Relaxed structures from a DFT study of the reaction Be (adatom) + Ga (top layer) → Be (top layer) + Ga (adatom) (an adatom's exchange into the top layer) on clean GaN(11-20)

They can include metastable forms and reference structures, such as a clean host or a free molecule. Learned potentials proposed many of the starting structures, and made any amorphous part.

A slab (BeGa40H16N40), relaxed in r2SCAN+rVV10 with the first 32 atoms held:
97
Lattice="11.0051 0 0 0 10.3482 0 0 0 22.5" pbc="T T F"
H 3.844 2.071 6
H 9.347 2.071 6
H 1.658 4.658 6
H 7.161 4.658 6
H 3.844 7.245 6
H 9.347 7.245 6
H 1.658 9.832 6
H 7.161 9.832 6
H 1.394 2.281 6.458
H 6.897 2.281 6.458
H 4.109 4.868 6.458
H 9.611 4.868 6.458
H 1.394 7.455 6.458
H 6.897 7.455 6.458
H 4.109 10.042 6.458
H 9.611 10.042 6.458
Ga 0.917 0 7.284
Ga 6.42 0 7.284
N 0.917 1.949 7.284
N 6.42 1.949 7.284
Ga 4.585 2.587 7.284
Ga 10.088 2.587 7.284
N 4.585 4.536 7.284
N 10.088 4.536 7.284
Ga 0.917 5.174 7.284
Ga 6.42 5.174 7.284
N 0.917 7.123 7.284
N 6.42 7.123 7.284
Ga 4.585 7.761 7.284
Ga 10.088 7.761 7.284
N 4.585 9.71 7.284
N 10.088 9.71 7.284
Ga 3.649 0.027 8.871
Ga 9.144 0.028 8.857
N 3.687 1.973 8.894
N 9.186 1.973 8.893
Ga 1.856 2.616 8.873
Ga 7.353 2.615 8.873
N 1.816 4.557 8.893
N 7.314 4.56 8.893
Ga 3.646 5.201 8.873
Ga 9.148 5.202 8.872
N 3.693 7.147 8.891
N 9.187 7.147 8.888
Ga 1.861 7.785 8.863
Ga 7.357 7.787 8.873
N 1.821 9.734 8.883
N 7.313 9.736 8.9
Ga 0.917 0.038 10.444
N 0.945 7.143 10.429
N 10.09 9.729 10.429
Ga 6.387 0.032 10.468
N 0.934 1.986 10.465
N 6.428 1.982 10.461
Ga 4.587 2.62 10.468
Ga 10.101 2.626 10.457
N 4.557 4.57 10.469
N 10.066 4.57 10.462
Ga 0.906 5.196 10.469
Ga 6.4 5.204 10.462
N 6.437 7.155 10.463
Ga 4.594 7.786 10.469
Ga 10.11 7.764 10.465
N 4.556 9.741 10.466
Ga 9.145 0.002 11.992
Ga 3.649 0.024 12.116
N 9.168 1.941 12.066
N 3.656 1.972 12.086
Ga 1.832 2.601 12.134
Ga 7.352 2.612 12.097
N 1.805 4.555 12.11
N 7.341 4.561 12.067
Ga 3.63 5.197 12.117
Ga 9.156 5.239 12.11
N 3.657 7.144 12.08
N 9.223 7.181 12.098
Ga 1.82 7.774 12.095
Ga 7.395 7.77 12.091
N 1.826 9.723 12.053
N 7.328 9.729 12.073
Be 10.296 7.853 13.204
Ga 0.707 0.049 13.424
Ga 4.767 2.744 13.446
Ga 10.265 2.737 13.428
Ga 6.247 5.326 13.443
Ga 0.669 5.415 13.438
Ga 4.776 7.91 13.435
Ga 6.26 0.138 13.529
N 0.739 7.228 13.531
N 0.873 1.861 13.647
N 6.434 1.969 13.646
N 10.058 4.528 13.647
N 6.453 7.141 13.647
N 10.043 9.511 13.573
N 4.577 4.554 13.655
N 4.575 9.718 13.654
Ga 8.604 9.677 14.821
